Relaxed structures from a DFT study of Mo(NMe2)4 adsorbed on Si(100)-(2×1), with one OH and one H on each dimer, and every OH on the same side of the row

They can include metastable forms and reference structures, such as a clean host or a free molecule. Learned potentials proposed many of the starting structures, and made any amorphous part.

A slab (C8H48MoN4O4Si56), relaxed in r2SCAN+rVV10 with the first 32 atoms held:
121
Lattice="10.8715 0 0 0 10.8715 0 0 0 35" pbc="T T F"
H 0.806 0.806 5.006
H 6.239 0.804 5
H 1.912 1.912 5.006
H 7.35 1.914 5
H 3.524 3.524 5.006
H 8.957 3.522 5
H 4.63 4.63 5.006
H 10.068 4.632 5
H 0.804 6.239 5
H 6.242 6.242 5.006
H 7.348 7.348 5.006
H 1.914 7.35 5
H 3.522 8.957 5
H 8.959 8.959 5.006
H 4.632 10.068 5
H 10.066 10.066 5.006
Si 0 0 5.928
Si 5.436 0 5.928
Si 2.718 2.718 5.928
Si 8.154 2.718 5.928
Si 0 5.436 5.928
Si 5.436 5.436 5.928
Si 2.718 8.154 5.928
Si 8.154 8.154 5.928
Si 4.077 1.359 7.287
Si 9.513 1.359 7.287
Si 1.359 4.077 7.287
Si 6.795 4.077 7.287
Si 4.077 6.795 7.287
Si 9.513 6.795 7.287
Si 1.359 9.513 7.287
Si 6.795 9.513 7.287
Si 8.135 0.025 8.644
Si 5.461 2.708 8.644
Si 10.846 2.738 8.643
Si 8.164 5.411 8.645
Si 2.697 5.464 8.645
Si 0.032 8.139 8.644
Si 5.409 8.174 8.644
Si 2.734 10.84 8.643
Si 1.347 1.344 9.918
Si 4.09 4.099 9.926
Si 6.772 6.781 9.929
Si 9.529 9.525 9.921
Si 6.8 1.369 10.073
Si 9.506 4.075 10.074
Si 1.373 6.811 10.085
Si 4.063 9.497 10.084
Si 2.743 2.694 11.188
Si 8.182 8.124 11.193
Si -0.001 0.005 11.283
Si 5.413 5.456 11.305
Si 0.007 5.439 11.445
Si 5.434 10.868 11.441
Si 8.155 2.72 11.489
Si 2.729 8.143 11.53
Si 1.45 3.993 12.627
Si 6.877 9.422 12.624
Si 4.012 1.418 12.693
Si 6.727 4.145 12.745
Si 9.45 6.85 12.705
Si 9.573 1.309 12.78
Si 1.294 9.584 12.769
Si 4.132 6.727 12.862
Si 2.214 0.543 13.931
Si 0.527 2.272 13.934
Si 4.932 3.191 13.926
Si 7.668 5.939 13.942
Si 10.338 8.651 13.929
Si 8.609 10.339 13.909
Si 3.164 4.851 13.987
Si 6.004 7.696 13.959
H 2.609 0.263 15.344
H 5.294 2.76 15.313
H 8.063 5.592 15.343
H 10.614 8.261 15.346
O 7.958 10.599 15.435
O 0.181 2.81 15.47
O 2.477 4.987 15.482
O 5.753 8.291 15.498
H 0.785 3.517 15.745
H 3.398 8.781 15.668
H 6.332 9.035 15.716
H 8.482 0.26 16.04
H 2.389 7.364 15.999
H 1.708 8.991 16.177
H 3.025 5.17 16.321
C 2.611 8.386 16.322
H 5.481 4.833 16.493
H 5.36 6.52 17.021
H 0.755 5.474 17.29
C 5.222 5.485 17.339
H 3.839 3.172 17.451
H 10.357 6.625 17.746
N 3.038 8.405 17.712
H 3.917 10.316 17.695
N 3.835 5.266 17.758
H 5.93 5.261 18.148
C 0.188 5.873 18.135
H 2.196 10.311 18.102
C 3.639 3.902 18.247
C 3.137 9.756 18.23
H 2.606 3.771 18.575
H 10.464 5.052 18.559
Mo 2.953 6.771 18.72
H 4.309 3.669 19.086
N 1.09 6.434 19.129
H 3.392 9.737 19.291
H 5.366 8.213 19.593
H 10.571 7.891 19.808
C 0.362 7.103 20.195
N 3.908 6.93 20.382
C 5.145 7.682 20.521
H 10.605 6.389 20.745
H 5.995 7.027 20.758
H 1.06 7.554 20.901
H 5.067 8.422 21.33
H 2.707 5.564 21.425
C 3.626 6.135 21.568
H 4.442 5.434 21.792
H 3.499 6.779 22.448

A slab (C8H48MoN4O4Si56), relaxed in r2SCAN+rVV10 with the first 32 atoms held:
121
Lattice="10.8715 0 0 0 10.8715 0 0 0 35" pbc="T T F"
H 0.806 0.806 5.006
H 6.239 0.804 5
H 1.912 1.912 5.006
H 7.35 1.914 5
H 3.524 3.524 5.006
H 8.957 3.522 5
H 4.63 4.63 5.006
H 10.068 4.632 5
H 0.804 6.239 5
H 6.242 6.242 5.006
H 7.348 7.348 5.006
H 1.914 7.35 5
H 3.522 8.957 5
H 8.959 8.959 5.006
H 4.632 10.068 5
H 10.066 10.066 5.006
Si 0 0 5.928
Si 5.436 0 5.928
Si 2.718 2.718 5.928
Si 8.154 2.718 5.928
Si 0 5.436 5.928
Si 5.436 5.436 5.928
Si 2.718 8.154 5.928
Si 8.154 8.154 5.928
Si 4.077 1.359 7.287
Si 9.513 1.359 7.287
Si 1.359 4.077 7.287
Si 6.795 4.077 7.287
Si 4.077 6.795 7.287
Si 9.513 6.795 7.287
Si 1.359 9.513 7.287
Si 6.795 9.513 7.287
Si 8.135 0.024 8.644
Si 5.462 2.708 8.643
Si 10.846 2.738 8.642
Si 8.164 5.411 8.644
Si 2.698 5.464 8.645
Si 0.032 8.139 8.644
Si 5.409 8.173 8.644
Si 2.735 10.839 8.642
Si 1.346 1.342 9.915
Si 4.091 4.099 9.925
Si 6.772 6.781 9.928
Si 9.529 9.525 9.922
Si 6.8 1.368 10.073
Si 9.506 4.075 10.073
Si 1.374 6.811 10.084
Si 4.064 9.496 10.083
Si 2.744 2.691 11.184
Si 8.182 8.124 11.194
Si -0.001 0.004 11.282
Si 5.414 5.456 11.303
Si 0.007 5.439 11.443
Si 5.435 10.867 11.441
Si 8.155 2.719 11.488
Si 2.731 8.143 11.529
Si 1.449 3.99 12.62
Si 6.877 9.421 12.627
Si 4.012 1.417 12.691
Si 6.728 4.144 12.743
Si 9.451 6.849 12.705
Si 9.574 1.308 12.779
Si 1.295 9.583 12.768
Si 4.133 6.727 12.86
Si 2.216 0.543 13.929
Si 0.528 2.272 13.93
Si 4.931 3.191 13.923
Si 7.67 5.936 13.941
Si 10.34 8.651 13.928
Si 8.61 10.338 13.909
Si 3.162 4.848 13.978
Si 6.006 7.691 13.961
H 2.611 0.265 15.342
H 5.292 2.761 15.311
H 8.064 5.588 15.342
H 10.617 8.264 15.345
O 7.962 10.599 15.437
O 0.184 2.812 15.466
O 2.467 4.983 15.468
O 5.76 8.278 15.503
H 3.417 8.758 15.632
H 0.788 3.52 15.737
H 6.338 9.021 15.725
H 8.489 0.258 16.041
H 2.392 7.353 15.968
H 1.73 8.988 16.145
H 3.014 5.162 16.312
C 2.627 8.373 16.288
H 5.483 4.803 16.531
H 5.35 6.494 17.044
H 0.708 5.51 17.188
H 3.809 3.154 17.425
C 5.2 5.461 17.364
H 10.328 6.694 17.604
N 3.8 5.247 17.741
N 3.058 8.389 17.677
H 3.986 10.275 17.655
C 0.129 5.927 18.015
H 2.263 10.318 18.054
C 3.582 3.881 18.216
H 5.883 5.24 18.196
C 3.189 9.739 18.189
H 10.373 5.126 18.43
H 2.537 3.752 18.505
Mo 2.903 6.758 18.682
N 1.018 6.473 19.029
H 4.219 3.644 19.078
H 3.438 9.719 19.251
H 10.526 7.978 19.654
H 5.308 8.143 19.696
C 0.278 7.171 20.067
N 3.787 6.876 20.386
H 10.478 6.481 20.598
C 5.029 7.602 20.602
H 0.965 7.604 20.796
H 5.852 6.926 20.871
H 2.514 5.508 21.338
H 4.922 8.329 21.419
C 3.433 6.062 21.539
H 4.226 5.344 21.791
H 3.27 6.69 22.426

A slab (C8H48MoN4O4Si56), relaxed in r2SCAN+rVV10 with the first 32 atoms held:
121
Lattice="10.8715 0 0 0 10.8715 0 0 0 35" pbc="T T F"
H 0.806 0.806 5.006
H 6.239 0.804 5
H 1.912 1.912 5.006
H 7.35 1.914 5
H 3.524 3.524 5.006
H 8.957 3.522 5
H 4.63 4.63 5.006
H 10.068 4.632 5
H 0.804 6.239 5
H 6.242 6.242 5.006
H 7.348 7.348 5.006
H 1.914 7.35 5
H 3.522 8.957 5
H 8.959 8.959 5.006
H 4.632 10.068 5
H 10.066 10.066 5.006
Si 0 0 5.928
Si 5.436 0 5.928
Si 2.718 2.718 5.928
Si 8.154 2.718 5.928
Si 0 5.436 5.928
Si 5.436 5.436 5.928
Si 2.718 8.154 5.928
Si 8.154 8.154 5.928
Si 4.077 1.359 7.287
Si 9.513 1.359 7.287
Si 1.359 4.077 7.287
Si 6.795 4.077 7.287
Si 4.077 6.795 7.287
Si 9.513 6.795 7.287
Si 1.359 9.513 7.287
Si 6.795 9.513 7.287
Si 8.132 0.025 8.645
Si 5.461 2.707 8.644
Si 10.846 2.74 8.644
Si 8.164 5.412 8.644
Si 2.697 5.46 8.646
Si 0.031 8.136 8.641
Si 5.412 8.175 8.647
Si 2.737 10.84 8.64
Si 1.351 1.344 9.912
Si 4.089 4.093 9.929
Si 6.778 6.783 9.932
Si 9.525 9.52 9.916
Si 6.798 1.37 10.077
Si 9.502 4.075 10.076
Si 1.369 6.805 10.082
Si 4.071 9.506 10.083
Si 2.75 2.679 11.197
Si 8.19 8.122 11.205
Si 10.867 0.005 11.263
Si 5.416 5.454 11.297
Si 5.436 0.005 11.456
Si 8.15 2.723 11.495
Si 0.001 5.435 11.45
Si 2.728 8.148 11.509
Si 1.444 3.977 12.618
Si 6.886 9.426 12.632
Si 4.017 1.422 12.729
Si 9.457 6.851 12.727
Si 1.293 9.588 12.737
Si 9.575 1.298 12.767
Si 6.72 4.151 12.753
Si 4.129 6.736 12.834
Si 2.215 0.515 13.943
Si 0.523 2.254 13.931
Si 10.37 8.655 13.937
Si 8.625 10.334 13.918
Si 4.918 3.223 13.953
Si 3.141 4.881 13.96
Si 7.657 5.949 13.951
Si 5.985 7.706 13.952
H 2.586 0.15 15.346
H 10.719 8.295 15.348
H 5.285 2.833 15.351
O 2.386 5.065 15.414
H 8.035 5.595 15.355
O 7.982 10.614 15.441
O 0.121 2.791 15.455
O 5.683 8.301 15.478
H 0.678 3.527 15.744
H 6.252 9.044 15.719
H 8.505 0.291 16.033
H 2.819 5.428 16.255
H 3.353 7.749 16.314
H 5.146 5.892 16.398
H 0.46 5.732 16.705
H 2.95 3.088 16.838
H 10.002 4.729 17.332
C 4.85 5.768 17.449
C 3.155 7.504 17.364
H 1.892 1.828 17.502
C 10.631 5.608 17.533
H 9.969 6.486 17.543
N 3.435 6.091 17.636
H 2.106 7.715 17.578
C 2.789 2.433 17.696
H 5.031 4.73 17.735
H 3.645 1.746 17.758
H 5.5 6.427 18.038
H 3.788 8.164 17.971
N 0.472 5.495 18.797
N 2.668 3.214 18.918
Mo 2.365 5.127 18.988
H 9.774 4.439 19.762
H 1.509 1.745 19.922
C 10.418 5.318 19.905
H 9.759 6.192 20.005
C 2.412 2.356 20.064
H 3.251 1.665 20.228
N 2.946 5.781 20.706
H 1.596 7.385 20.743
H 0.094 5.197 20.842
H 4.483 4.371 20.914
H 2.285 2.956 20.967
C 2.447 7.005 21.311
H 3.219 7.786 21.346
C 4.109 5.267 21.41
H 4.921 6.007 21.45
H 2.118 6.825 22.344
H 3.855 5.005 22.447

A slab (C8H48MoN4O4Si56), relaxed in r2SCAN+rVV10 with the first 32 atoms held:
121
Lattice="10.8715 0 0 0 10.8715 0 0 0 35" pbc="T T F"
H 0.806 0.806 5.006
H 6.239 0.804 5
H 1.912 1.912 5.006
H 7.35 1.914 5
H 3.524 3.524 5.006
H 8.957 3.522 5
H 4.63 4.63 5.006
H 10.068 4.632 5
H 0.804 6.239 5
H 6.242 6.242 5.006
H 7.348 7.348 5.006
H 1.914 7.35 5
H 3.522 8.957 5
H 8.959 8.959 5.006
H 4.632 10.068 5
H 10.066 10.066 5.006
Si 0 0 5.928
Si 5.436 0 5.928
Si 2.718 2.718 5.928
Si 8.154 2.718 5.928
Si 0 5.436 5.928
Si 5.436 5.436 5.928
Si 2.718 8.154 5.928
Si 8.154 8.154 5.928
Si 4.077 1.359 7.287
Si 9.513 1.359 7.287
Si 1.359 4.077 7.287
Si 6.795 4.077 7.287
Si 4.077 6.795 7.287
Si 9.513 6.795 7.287
Si 1.359 9.513 7.287
Si 6.795 9.513 7.287
Si 8.133 0.022 8.644
Si 5.461 2.702 8.643
Si 10.848 2.741 8.642
Si 8.17 5.411 8.642
Si 2.695 5.46 8.643
Si 0.026 8.137 8.644
Si 5.413 8.176 8.643
Si 2.734 10.846 8.642
Si 1.349 1.353 9.919
Si 4.08 4.086 9.921
Si 6.784 6.786 9.922
Si 9.521 9.52 9.925
Si 6.798 1.362 10.076
Si 9.507 4.074 10.077
Si 1.365 6.802 10.08
Si 4.071 9.508 10.077
Si 2.742 2.691 11.212
Si 8.181 8.123 11.213
Si 10.865 0.012 11.262
Si 5.422 5.444 11.263
Si 8.157 2.713 11.484
Si 0.004 5.435 11.459
Si 2.724 8.152 11.493
Si 5.436 10.869 11.459
Si 4.013 1.418 12.725
Si 1.439 3.985 12.657
Si 6.719 4.14 12.717
Si 9.454 6.849 12.729
Si 6.873 9.417 12.653
Si 1.292 9.591 12.727
Si 9.572 1.296 12.773
Si 4.139 6.731 12.784
Si 2.212 0.514 13.941
Si 0.516 2.247 13.945
Si 4.932 3.216 13.933
Si 3.187 4.892 13.931
Si 7.651 5.922 13.926
Si 5.975 7.668 13.945
Si 10.37 8.661 13.922
Si 8.616 10.334 13.924
H 2.591 0.149 15.343
H 5.294 2.85 15.338
H 7.999 5.518 15.321
H 10.757 8.318 15.326
O 7.963 10.617 15.439
O 0.106 2.768 15.476
O 2.556 5.164 15.457
O 5.612 8.18 15.49
H 0.661 3.488 15.8
H 6.16 8.918 15.786
H 2.993 5.828 16
H 10.433 6.052 16.016
H 8.544 0.166 16.081
H 8.579 7.818 16.274
H 2.016 7.892 16.411
H 10.543 10.281 16.7
H 3.234 9.101 16.866
C 10.488 6.072 17.114
H 3.617 7.405 17.05
C 2.795 8.132 17.14
H 0.722 0.719 17.27
H 0.638 5.816 17.401
C 8.755 7.733 17.357
C 10.709 0.117 17.518
H 9.807 5.295 17.489
H 9.864 0.823 17.568
N 10.14 7.388 17.625
H 8.058 6.973 17.738
H 8.512 8.697 17.81
N 2.251 8.127 18.487
N 10.858 10.271 18.773
Mo 0.369 8.373 18.869
H 3.791 9.362 19.272
H 4.054 7.622 19.461
C 3.285 8.407 19.472
H 1.157 0.925 19.677
C 0.265 0.313 19.87
H 10.294 1.002 20.025
H 2.852 8.446 20.473
H 1.438 6.214 20.599
N 10.866 7.734 20.66
H 0.422 10.625 20.794
H 9.248 9.032 20.962
H 10.72 5.68 21.188
C 0.571 6.51 21.191
H 8.918 7.346 21.413
C 9.684 8.134 21.404
H 0.898 6.652 22.231
H 9.937 8.357 22.45

A slab (C8H48MoN4O4Si56), relaxed in r2SCAN+rVV10 with the first 32 atoms held:
121
Lattice="10.8715 0 0 0 10.8715 0 0 0 35" pbc="T T F"
H 0.806 0.806 5.006
H 6.239 0.804 5
H 1.912 1.912 5.006
H 7.35 1.914 5
H 3.524 3.524 5.006
H 8.957 3.522 5
H 4.63 4.63 5.006
H 10.068 4.632 5
H 0.804 6.239 5
H 6.242 6.242 5.006
H 7.348 7.348 5.006
H 1.914 7.35 5
H 3.522 8.957 5
H 8.959 8.959 5.006
H 4.632 10.068 5
H 10.066 10.066 5.006
Si 0 0 5.928
Si 5.436 0 5.928
Si 2.718 2.718 5.928
Si 8.154 2.718 5.928
Si 0 5.436 5.928
Si 5.436 5.436 5.928
Si 2.718 8.154 5.928
Si 8.154 8.154 5.928
Si 4.077 1.359 7.287
Si 9.513 1.359 7.287
Si 1.359 4.077 7.287
Si 6.795 4.077 7.287
Si 4.077 6.795 7.287
Si 9.513 6.795 7.287
Si 1.359 9.513 7.287
Si 6.795 9.513 7.287
Si 8.13 0.026 8.636
Si 5.448 2.709 8.646
Si 10.846 2.742 8.647
Si 8.172 5.414 8.645
Si 2.702 5.453 8.644
Si 0.04 8.118 8.637
Si 5.412 8.177 8.648
Si 2.736 10.851 8.645
Si 1.361 1.365 9.926
Si 4.075 4.088 9.947
Si 6.781 6.784 9.927
Si 9.525 9.507 9.883
Si 6.789 1.37 10.063
Si 9.512 4.084 10.085
Si 1.375 6.78 10.086
Si 4.068 9.511 10.084
Si 8.187 8.136 11.191
Si 0.005 10.848 11.214
Si 2.716 2.72 11.261
Si 5.43 5.442 11.287
Si 5.429 0.018 11.457
Si 8.133 2.728 11.468
Si 0.028 5.414 11.489
Si 2.741 8.124 11.494
Si 6.881 9.437 12.628
Si 9.559 1.27 12.666
Si 4.014 1.44 12.739
Si 9.465 6.865 12.696
Si 1.288 9.553 12.7
Si 1.427 3.974 12.778
Si 6.714 4.14 12.762
Si 4.156 6.719 12.813
Si 2.212 0.469 13.888
Si 0.462 2.122 13.925
Si 7.69 5.944 13.92
Si 6.017 7.694 13.931
Si 10.343 8.68 13.911
Si 8.624 10.367 13.88
Si 4.907 3.235 13.996
Si 3.173 4.939 14.065
H 0.588 6.017 14.88
H 2.312 7.628 15.155
H 2.555 0.083 15.301
H 8.118 5.602 15.312
H 10.671 8.353 15.334
H 5.32 2.785 15.355
O 8.064 10.742 15.413
O 10.799 2.305 15.494
O 5.75 8.275 15.477
N 2.533 5.559 15.65
H 0.72 4.434 15.662
C 1.06 5.462 15.704
H 6.295 9.04 15.702
H 3.901 7.192 15.794
H 8.617 0.496 15.896
C 2.842 6.983 15.873
H 0.727 2.49 16.035
H 5.787 5.474 16.114
O 2.462 2.818 16.237
H 2.76 1.901 16.325
H 0.716 5.911 16.638
H 2.506 7.261 16.877
H 6.668 3.266 17.039
C 5.538 5.564 17.182
H 4.854 6.395 17.31
N 4.972 4.334 17.71
H 6.472 5.809 17.704
Mo 3.094 3.934 17.762
C 6.04 3.357 17.933
H 5.628 2.377 18.164
H 1.539 1.471 18.256
H 0.429 3.919 18.518
N 2.049 5.237 18.746
H 6.689 3.678 18.759
H 10.839 5.579 18.882
C 2.19 1.444 19.132
N 3.187 2.504 19.072
C 0.714 4.803 19.1
H 2.668 0.455 19.169
H 3.528 6.631 19.225
H 1.869 7.252 19.328
C 2.507 6.375 19.508
H 1.559 1.53 20.028
H 0.639 4.545 20.166
H 4.573 1.53 20.349
C 4.017 2.476 20.265
H 4.729 3.299 20.252
H 2.487 6.172 20.589
H 3.403 2.569 21.172

The free adsorbate (C8H24MoN4), relaxed in r2SCAN+rVV10:
37
C8H24MoN4
Mo 0 0 0
C -2.694 0.329 1.261
N -1.89 -0.353 0.262
C -2.722 -1.003 -0.736
H -3.322 -0.385 1.813
H -3.368 1.073 0.811
H -2.048 0.837 1.979
H -2.098 -1.478 -1.494
H -3.397 -0.293 -1.237
H -3.351 -1.779 -0.277
C 0.11 2.945 -0.524
N 0.208 1.603 -1.073
C 0.083 1.612 -2.52
H 0.172 2.91 0.565
H -0.833 3.438 -0.803
H 0.929 3.58 -0.892
H 0.901 2.185 -2.981
H 0.124 0.592 -2.907
H -0.861 2.071 -2.85
C 0.487 -2.887 -0.625
N 0.824 -1.502 -0.911
C 2.079 -1.401 -1.636
H 1.278 -3.394 -0.053
H -0.44 -2.937 -0.051
H 0.344 -3.456 -1.555
H 2.911 -1.87 -1.09
H 2.328 -0.353 -1.81
H 2.009 -1.901 -2.613
C 0.532 -0.541 2.895
N 0.858 0.253 1.722
C 2.124 0.946 1.885
H -0.404 -1.078 2.736
H 0.412 0.099 3.781
H 1.319 -1.274 3.129
H 2.364 1.507 0.981
H 2.951 0.251 2.093
H 2.078 1.655 2.724
